Relaxed structures: Fm-3m Au(111) on P63/mmc Zr3Al3C5(0001)

4 cells of Au(111) on 3 of Zr3Al3C5(0001), with [1-10] along [1-100]; the film is strained by −0.4% and −0.4% in the plane and +0.6% along its normal. The learned potential PET-MAD placed the film on the substrate, for up to three pairs of terminations. DFT then relaxed up to 6 Å on each side of the interface, with the rest of the substrate held and the rest of the film rigid, and the same atoms of each slab alone.

The interface (Al9Au20C15Zr9), relaxed in r2SCAN+rVV10:
53
Lattice="0 5.7924 0 -5.0164 -2.8962 0 0 0 38.4" pbc="T T F"
Al -3.348 -0.002 7.16
Al -0.003 -0.002 7.16
Al -1.675 2.894 7.16
C -1.675 0.963 7.361
C -3.348 3.859 7.361
C -0.003 3.859 7.361
Al -3.343 -1.93 9.327
Al -5.015 0.966 9.327
Al -1.671 0.966 9.327
C -5.015 -2.895 10.208
C -3.343 0.001 10.208
C -1.671 2.897 10.208
Zr -1.672 -0.965 11.632
Zr -3.344 1.931 11.632
Zr 0 1.931 11.632
C -3.344 -1.931 12.886
C -1.672 0.965 12.886
C 0 3.862 12.886
Zr -3.343 0.003 14.287
Zr -5.013 2.896 14.287
Zr -1.673 2.896 14.287
C -3.341 1.931 15.648
C -5.014 -0.965 15.653
C -1.669 -0.964 15.653
Zr -3.343 -1.923 16.964
Zr -1.666 0.966 16.962
Zr -0.004 3.862 16.962
C -3.339 0.002 18.414
C -5.01 2.897 18.412
C -1.668 2.897 18.41
Al -3.339 1.933 19.215
Al -5.013 -0.96 19.286
Al -1.665 4.829 19.288
Au -3.305 -0.941 21.48
Au -0.801 0.522 21.471
Au -0.792 3.419 21.484
Au -3.305 1.962 21.671
Au -5.004 -0.974 23.96
Au -2.489 0.463 24.01
Au -5.015 1.917 24.01
Au -2.497 3.376 24.024
Au -4.187 0.442 26.373
Au -1.679 1.89 26.373
Au -4.187 3.338 26.373
Au -1.679 4.786 26.373
Au -3.351 -1.009 28.759
Au -0.843 0.439 28.759
Au -3.351 1.888 28.759
Au -0.843 3.336 28.759
Au -2.514 0.444 31.204
Au -0.005 1.892 31.204
Au -2.514 3.34 31.204
Au -0.005 4.788 31.204

The strained slab of Fm-3m Au(111) alone (Au20), relaxed in r2SCAN+rVV10:
20
Lattice="0 5.7924 0 -5.0164 -2.8962 0 0 0 23.04" pbc="T T F"
Au -3.338 -0.98 6.766
Au -0.83 0.468 6.766
Au -3.338 1.916 6.766
Au -0.83 3.364 6.766
Au -4.997 -0.954 9.163
Au -2.489 0.494 9.163
Au -4.997 1.942 9.163
Au -2.489 3.39 9.163
Au -4.152 -2.382 11.522
Au -1.644 -0.934 11.522
Au -4.152 0.514 11.522
Au -1.644 1.962 11.522
Au -3.316 -0.937 13.909
Au -0.808 0.511 13.909
Au -3.316 1.96 13.909
Au -0.808 3.408 13.909
Au -4.987 -0.932 16.353
Au -2.479 0.516 16.353
Au -4.987 1.964 16.353
Au -2.479 3.412 16.353
